Relaxed surfaces of Be4Co3B2 (P-62m)

Miller indices refer to the conventional cell with roughly a = 5.6 Å, c = 2.6 Å. A slab's termination, or an adsorbate's site, needn't be the most stable one. Unless it was free, the lattice is the bulk crystal's, which may come from another functional.

A (11-21) slab (12 B, 24 Be and 18 Co atoms), relaxed in r2SCAN with the first 18 atoms held:
54
Lattice="6.2064 0 0 -1.6476 5.9837 0 0 0 24.2486" pbc="T T F"
Be 1.941 2.547 10.729
Be 0.673 0.883 10.911
Be 3.991 2.804 11.103
Be 1.643 4.592 11.103
Co 3.898 5.117 11.187
Co 2.928 0.772 11.431
Co -0.033 3.028 11.431
B 5.044 1.19 11.659
B -0.192 5.179 11.659
Be 2.911 3.821 12.589
Be 1.643 2.157 12.771
Co 0.31 0.407 13.047
Be 4.961 4.077 12.963
Be 2.614 5.866 12.963
Co 3.898 2.045 13.29
Co 0.937 4.301 13.29
B 2.426 0.469 13.519
B -0.192 2.463 13.519
Be 4.517 5.929 6.961
Be 3.254 4.272 7.17
Be 2.045 0.062 7.31
Be -0.483 1.988 7.31
Co 1.903 2.497 7.509
B 3.932 2.507 7.797
B 1.374 4.456 7.797
Co 4.155 0.278 7.878
Co -0.835 4.079 7.878
Be 0.905 1.188 8.733
Be 4.248 5.576 9.08
Be 2.97 1.539 9.225
Be 0.696 3.272 9.225
Co 2.937 3.854 9.301
Co 5.186 1.83 9.535
Co 0.388 5.486 9.535
B 5.098 3.962 9.884
B 2.467 5.967 9.884
Be 2.611 3.427 14.517
Be 5.272 1.147 14.809
Be 3.87 5.08 14.765
Be -0.293 5.388 14.809
Co 1.311 1.721 14.951
Co 4.949 3.283 15.134
Co 1.851 5.643 15.134
B 3.409 1.826 15.345
B 0.855 3.772 15.345
Be 0.347 0.455 16.509
Co 2.533 3.324 16.577
Be 2.384 0.906 16.819
Co 4.566 1.218 16.834
Be 0.241 2.539 16.819
Co -0.038 4.725 16.834
B 4.655 3.232 17.178
B 1.88 5.346 17.178
Be 3.779 4.96 17.377

A (20-21) slab (24 B, 48 Be and 36 Co atoms), relaxed in r2SCAN with the first 38 atoms held:
108
Lattice="5.7006 0 0 0 13.9231 0 0 0 24.4621" pbc="T T F"
Be 1.704 2.595 10.491
Be 4.554 9.557 10.491
Co 1.075 0.41 10.933
Co 3.925 7.372 10.933
B 2.85 5.493 11.071
B 0 12.454 11.071
Be 4.849 5.372 11.191
Be 1.998 12.334 11.191
Be 0 3.461 11.361
Co 3.551 3.461 11.361
Co 0.701 10.422 11.361
Be 2.85 10.422 11.361
Be 4.849 1.549 11.531
Be 1.998 8.511 11.531
B 2.85 1.428 11.651
B 0 8.39 11.651
Co 1.075 6.511 11.789
Co 3.925 13.472 11.789
Be 1.704 4.326 12.231
Be 4.554 11.287 12.231
Co 1.075 2.14 12.673
Co 3.925 9.102 12.673
B 0 0.261 12.811
B 2.85 7.223 12.811
Be 1.998 0.141 12.931
Be 4.849 7.102 12.931
Be 0 5.191 13.101
Co 3.551 5.191 13.101
Co 0.701 12.152 13.101
Be 2.85 12.152 13.101
Be 4.849 3.279 13.271
Be 1.998 10.241 13.271
B 2.85 3.159 13.391
B 0 10.12 13.391
Co 3.925 1.28 13.529
Co 1.075 8.241 13.529
Be 1.704 6.056 13.971
Be 4.554 13.017 13.971
Be 1.706 12.72 7.133
Be 4.748 1.817 7.646
B 2.855 1.918 7.65
Be 1.955 8.705 7.637
Co 3.75 3.692 7.678
Be 2.93 6.795 7.704
B 0.078 8.829 7.65
Co 0.966 10.648 7.669
Be 5.597 13.854 7.775
Be 4.889 11.911 7.881
Be 1.96 4.961 7.969
B 2.934 11.595 8.011
B 5.685 4.762 8.103
Co 0.688 6.758 8.078
Co 3.482 13.658 8.079
Co 1.219 2.939 8.332
Co 4.179 9.882 8.324
Be 1.657 0.77 8.605
Be 4.563 7.767 8.721
Co 4.08 5.681 9.125
Co 1.092 12.623 9.188
Be 4.872 3.567 9.432
B 2.834 3.817 9.385
Be 2.06 10.549 9.442
B 0.023 10.752 9.381
Be 0.003 1.65 9.523
Be 2.87 8.627 9.531
Co 3.509 1.693 9.657
Be 2.057 6.739 9.74
Co 0.703 8.68 9.676
Be 4.865 13.72 9.798
Co 1.018 4.806 10.031
B 0.02 6.681 9.957
Co 3.903 11.762 9.988
B 2.837 13.643 9.968
Co 3.868 10.807 14.431
B 5.688 1.97 14.494
Co 1.052 3.851 14.474
B 2.87 8.932 14.505
Be 2.014 1.893 14.664
Be 4.908 8.874 14.722
Co 3.553 6.932 14.786
Co 0.658 13.919 14.805
Be 2.853 0.039 14.94
Be 0.019 6.986 14.931
Be 4.911 5.064 15.02
Be 2.021 12.046 15.03
B 2.874 4.861 15.081
B 5.684 11.796 15.077
Co 3.942 2.99 15.274
Co 1.23 9.932 15.338
Be 1.713 7.846 15.741
Be 4.507 0.92 15.858
Co 1.329 5.73 16.138
Co 4.07 12.674 16.13
Co 0.631 1.954 16.383
Co 3.538 8.855 16.384
B 2.834 10.851 16.359
B 0.084 4.018 16.451
Be 4.81 10.652 16.494
Be 2.039 3.702 16.581
Be 2.747 1.759 16.687
Co 3.816 4.965 16.793
B 2.928 6.784 16.812
Be 4.805 6.908 16.825
Be 0.08 8.818 16.758
Co 0.9 11.921 16.784
B 0.005 13.694 16.813
Be 1.898 13.795 16.816
Be 4.556 2.893 17.329
